Relaxed surfaces of Cu3Sb2Te3 (Pmmn)

Miller indices refer to the conventional cell with roughly a = 17.0 Å, b = 4.3 Å, c = 6.0 Å. A slab's termination, or an adsorbate's site, needn't be the most stable one. Unless it was free, the lattice is the bulk crystal's, which may come from another functional.

A (310) slab (24 Cu, 16 Sb and 24 Te atoms), relaxed in r2SCAN:
64
Lattice="6.0559 0 0 0 21.2902 0 0 0 27.928" pbc="T T F"
Sb 4.411 13.614 7.85
Sb 1.638 2.888 7.859
Te 0.699 11.288 8.275
Te 5.651 0.882 8.384
Te 3.899 8.234 8.572
Te 2.225 18.865 8.676
Te 0.847 5.233 9.254
Te 5.128 15.863 9.339
Cu 1.762 9.209 9.403
Sb 2.286 13.175 9.7
Sb 3.808 2.553 9.809
Cu 4.581 6.115 9.795
Cu 1.372 16.795 9.777
Cu 5.463 9.783 9.94
Cu 0.69 20.42 9.942
Cu 2.453 7.037 10.499
Cu 3.519 17.702 10.534
Cu 5.427 4.195 11.1
Cu 0.683 14.783 11.057
Sb 3.979 11.401 11.23
Sb 2.149 0.727 11.291
Te 0.731 8.486 11.749
Te 5.273 19.196 11.654
Te 3.753 5.695 12.329
Te 2.253 16.332 12.345
Te 0.726 2.763 12.736
Te 5.331 13.437 12.71
Sb 2.107 10.534 13.236
Sb 4.011 21.157 13.29
Cu 0.565 17.899 13.384
Cu 5.398 7.202 13.485
Cu 2.285 4.373 13.965
Cu 3.771 15.041 13.963
Cu 0.658 12.212 14.443
Cu 5.491 1.514 14.544
Sb 2.045 19.547 14.638
Sb 3.949 8.88 14.692
Te 0.725 5.977 15.218
Te 5.33 16.651 15.192
Te 3.803 3.082 15.583
Te 2.302 13.718 15.599
Te 5.325 10.927 16.179
Te 0.783 0.218 16.274
Sb 3.907 18.687 16.637
Sb 2.077 8.012 16.698
Cu 0.629 15.218 16.828
Cu 5.373 4.63 16.871
Cu 2.537 1.711 17.394
Cu 3.603 12.377 17.429
Cu 0.593 9.63 17.988
Cu 5.366 20.284 17.986
Cu 1.474 13.299 18.133
Sb 2.248 16.861 18.119
Cu 4.684 2.619 18.151
Sb 3.77 6.239 18.228
Cu 4.294 10.204 18.525
Te 0.928 3.55 18.589
Te 5.209 14.181 18.674
Te 3.831 0.549 19.252
Te 2.157 11.179 19.356
Te 0.405 18.531 19.544
Te 5.357 8.125 19.653
Sb 1.645 5.8 20.078
Sb 4.418 16.526 20.069

A (310) slab (24 Cu, 16 Sb and 24 Te atoms), relaxed in r2SCAN with the first 24 atoms held:
64
Lattice="6.0559 0 0 0 21.2902 0 0 0 27.3952" pbc="T T F"
Sb 2.089 3.371 11.258
Sb 3.967 14.016 11.258
Te 5.261 0.46 11.738
Te 0.795 11.105 11.738
Te 3.849 8.245 12.258
Te 2.207 18.89 12.258
Te 0.795 5.386 12.778
Te 5.261 16.031 12.778
Sb 3.967 2.475 13.258
Sb 2.089 13.12 13.258
Cu 5.466 9.801 13.431
Cu 0.59 20.446 13.431
Cu 2.464 6.958 13.964
Cu 3.592 17.603 13.964
Cu 5.466 4.116 14.497
Cu 0.59 14.761 14.497
Sb 2.089 0.797 14.67
Sb 3.967 11.442 14.67
Te 0.795 8.531 15.15
Te 5.261 19.176 15.15
Te 3.849 5.671 15.67
Te 2.207 16.316 15.67
Te 0.795 2.812 16.19
Te 5.261 13.457 16.19
Sb 1.721 5.552 7.842
Sb 4.335 16.197 7.842
Te 5.362 3.228 8.261
Te 0.694 13.873 8.261
Te 2.123 0.191 8.563
Te 3.933 10.837 8.563
Te 0.922 7.826 9.248
Te 5.134 18.471 9.248
Cu 4.275 1.16 9.383
Cu 1.781 11.805 9.383
Sb 3.817 5.112 9.718
Cu 4.646 8.693 9.742
Sb 2.239 15.757 9.718
Cu 1.41 19.338 9.742
Cu 0.582 1.753 9.956
Cu 5.474 12.398 9.956
Cu 2.526 9.639 10.486
Cu 3.529 20.284 10.486
Cu 5.48 6.704 11.038
Cu 0.576 17.349 11.038
Sb 2.107 10.599 16.661
Sb 3.949 21.244 16.661
Cu 5.51 7.173 16.864
Cu 0.546 17.818 16.864
Cu 2.552 4.248 17.404
Cu 3.504 14.894 17.404
Cu 5.417 1.601 17.944
Cu 0.639 12.246 17.944
Sb 3.814 8.804 18.149
Sb 2.242 19.449 18.149
Cu 4.702 5.205 18.191
Cu 1.354 15.851 18.191
Te 0.945 6.14 18.668
Te 5.111 16.785 18.668
Te 3.862 3.104 19.252
Te 2.194 13.749 19.252
Te 5.633 10.508 19.546
Te 0.423 21.153 19.546
Sb 1.632 8.502 20.094
Sb 4.424 19.147 20.094

A (100) slab (6 Cu, 4 Sb and 6 Te atoms), relaxed in r2SCAN with the first 7 atoms held:
16
Lattice="4.2741 0 0 0 6.0559 0 0 0 29.3279" pbc="T T F"
Sb 3.206 3.967 11.634
Te 1.069 0.795 13.668
Cu 3.206 5.466 13.69
Cu 1.069 2.464 15.638
Te 3.206 3.849 15.638
Te 1.069 0.795 17.608
Cu 3.206 5.466 17.586
Te 1.069 2.169 7.006
Cu 3.206 3.193 7.74
Cu 1.069 0.656 8.993
Te 3.206 5.284 9.136
Sb 1.069 2.079 11.128
Sb 3.206 3.986 19.652
Sb 1.069 2.096 20.099
Cu 1.069 0.127 21.662
Te 3.206 5.048 22.26

A (301) slab (36 Cu, 24 Sb and 36 Te atoms), relaxed in r2SCAN with the first 36 atoms held:
96
Lattice="8.5481 0 0 0 24.8784 0 0 0 26.7217" pbc="T T F"
Cu 1.069 3.282 11.307
Cu 5.343 3.282 11.307
Cu 3.206 9.986 11.277
Cu 7.48 9.986 11.277
Sb 3.206 7.487 11.755
Sb 7.48 7.487 11.755
Cu 1.069 13.547 11.941
Cu 5.343 13.547 11.941
Te 1.069 10.982 12.24
Te 5.343 10.982 12.24
Sb 1.069 20.765 12.54
Sb 5.343 20.765 12.54
Cu 3.206 17.07 12.569
Cu 7.48 17.07 12.569
Te 3.206 14.558 12.887
Te 7.48 14.558 12.887
Te 3.206 24.472 13.222
Te 7.48 24.472 13.222
Te 1.069 18.096 13.499
Te 5.343 18.096 13.499
Te 1.069 3.131 13.834
Te 5.343 3.131 13.834
Cu 1.069 0.62 14.153
Cu 5.343 0.62 14.153
Sb 3.206 21.803 14.181
Sb 7.48 21.803 14.181
Te 3.206 6.708 14.482
Te 7.48 6.708 14.482
Cu 3.206 4.143 14.78
Cu 7.48 4.143 14.78
Sb 1.069 10.203 14.967
Sb 5.343 10.203 14.967
Cu 1.069 7.704 15.444
Cu 5.343 7.704 15.444
Cu 3.206 14.408 15.414
Cu 7.48 14.408 15.414
Sb 2.395 2.355 7.369
Sb 8.255 3.373 7.629
Te 1.049 6.089 8.124
Te 5.3 6.138 8.103
Cu 3.249 4.617 8.319
Sb 5.307 16.346 8.393
Sb 1.029 16.364 8.395
Cu 5.23 8.615 8.48
Cu 0.951 8.656 8.543
Te 3.103 9.948 8.693
Te 7.353 9.967 8.691
Cu 2.913 0.327 8.918
Cu 3.144 12.431 8.93
Cu 7.426 12.44 8.92
Te 3.183 20.019 9.09
Te 7.416 20.074 9.151
Te 1.012 13.681 9.349
Te 5.289 13.67 9.352
Te 5.243 23.746 9.494
Te 0.943 23.62 9.56
Cu 1.063 21.111 9.984
Cu 5.256 21.234 9.988
Sb 3.175 17.383 10.05
Sb 7.436 17.41 10.055
Te 7.527 2.442 10.187
Te 3.194 2.615 10.158
Cu 7.389 24.672 10.598
Cu 3.118 23.719 10.835
Sb 1.068 5.748 10.938
Sb 5.343 5.76 10.852
Sb 7.48 11.942 15.784
Sb 3.205 11.929 15.87
Cu 5.43 18.849 15.886
Cu 1.159 17.896 16.124
Te 1.021 15.248 16.535
Te 5.355 15.075 16.563
Sb 1.112 0.28 16.666
Sb 5.373 0.306 16.671
Cu 3.292 21.334 16.734
Cu 7.485 21.458 16.738
Te 3.305 18.822 17.228
Te 7.606 18.949 17.162
Te 3.259 4.02 17.37
Te 7.536 4.009 17.372
Te 1.133 22.494 17.571
Te 5.365 22.549 17.631
Cu 1.122 5.25 17.802
Cu 5.404 5.259 17.792
Cu 5.635 17.362 17.803
Te 1.195 7.723 18.03
Te 5.445 7.742 18.028
Cu 7.597 9.034 18.179
Cu 3.319 9.075 18.241
Sb 3.241 1.343 18.329
Sb 7.519 1.326 18.327
Cu 5.3 13.073 18.403
Te 3.249 11.552 18.619
Te 7.499 11.601 18.597
Sb 0.293 14.317 19.093
Sb 6.153 15.335 19.353

A (401) slab (18 Cu, 12 Sb and 18 Te atoms), relaxed in r2SCAN with the first 16 atoms held:
48
Lattice="4.2741 0 0 0 29.5915 0 0 0 22.7164" pbc="T T F"
Sb 1.069 1.927 10.618
Te 3.206 5.692 10.775
Te 1.069 9.281 10.887
Cu 3.206 20.668 10.875
Te 3.206 12.913 11.028
Sb 1.069 16.441 11.019
Cu 1.069 24.287 11.034
Cu 3.206 27.863 11.164
Cu 1.069 6.839 11.553
Cu 3.206 10.415 11.682
Sb 3.206 18.261 11.697
Te 1.069 21.789 11.688
Cu 1.069 14.034 11.842
Te 3.206 25.421 11.83
Te 1.069 29.01 11.941
Sb 3.206 3.184 12.098
Sb 1.069 26.711 7.112
Sb 1.069 11.29 7.232
Te 3.206 0.775 7.289
Te 1.069 4.357 7.502
Te 3.206 7.969 7.58
Cu 1.069 1.923 8.067
Cu 3.206 15.41 8.098
Cu 3.206 5.498 8.204
Sb 3.206 12.892 8.209
Te 1.069 16.732 8.204
Cu 3.206 22.989 8.167
Cu 1.069 19.244 8.289
Te 3.206 20.523 8.306
Cu 1.069 8.992 8.373
Te 1.069 24.23 8.466
Sb 3.206 27.911 8.637
Sb 1.069 6.791 14.08
Te 3.206 10.472 14.25
Cu 3.206 25.71 14.344
Te 1.069 14.179 14.41
Cu 3.206 15.458 14.427
Cu 1.069 11.713 14.55
Te 3.206 17.97 14.513
Sb 1.069 21.81 14.507
Cu 1.069 29.204 14.513
Cu 3.206 3.187 14.65
Cu 1.069 19.292 14.619
Te 1.069 26.733 15.136
Te 3.206 0.754 15.214
Te 1.069 4.336 15.428
Sb 3.206 23.412 15.485
Sb 3.206 7.991 15.604
